Relaxed surfaces of PaEu2O4Cl (P4/mmm)

Miller indices refer to the conventional cell with roughly a = 3.9 Å, c = 9.2 Å. A slab's termination, or an adsorbate's site, needn't be the most stable one. Unless it was free, the lattice is the bulk crystal's, which may come from another functional.

A (001) slab (4 Cl, 8 Eu, 16 O and 4 Pa atoms, net moment 56 μB), relaxed in r2SCAN:
32
Lattice="3.8664 0 0 0 7.7328 0 0 0 33.6245" pbc="T T F"
Cl 0 0 8.196
Eu 1.933 1.852 9.654
Eu 1.933 5.881 9.654
O 1.933 3.866 10.902
O 0 1.931 11.003
O 0 5.801 11.003
O 1.933 0 11.083
Pa 0 3.866 12.206
Pa 0 0 12.325
O 1.933 3.866 13.499
O 1.933 0 13.645
O 0 1.935 13.578
O 0 5.798 13.578
Eu 1.933 1.969 14.868
Eu 1.933 5.764 14.868
Cl 0 0 16.844
Cl 0 3.866 16.78
Eu 1.933 1.898 18.757
Eu 1.933 5.835 18.757
O 0 1.931 20.046
O 1.933 3.866 19.979
O 0 5.801 20.046
O 1.933 0 20.126
Pa 0 3.866 21.3
Pa 0 0 21.418
O 1.933 3.866 22.542
O 0 1.935 22.621
O 0 5.798 22.621
O 1.933 0 22.722
Eu 1.933 2.015 23.97
Eu 1.933 5.718 23.97
Cl 0 3.866 25.428

A (001) slab (2 Cl, 4 Eu, 8 O and 2 Pa atoms, net moment 9.1 μB), relaxed in r2SCAN with the first 6 atoms held:
16
Lattice="3.8664 0 0 0 3.8664 0 0 0 31.6919" pbc="T T F"
Eu 1.933 1.933 12.947
Cl 0 0 14.88
Eu 1.933 1.933 16.812
O 1.933 0 18.118
O 0 1.933 18.118
Pa 0 0 19.411
Eu 1.933 1.933 7.745
O 1.933 0 9.069
O 0 1.933 9.069
Pa 0 0 10.346
O 1.933 0 11.651
O 0 1.933 11.651
O 1.933 0 20.672
O 0 1.933 20.672
Eu 1.933 1.933 22.041
Cl 0 0 23.377
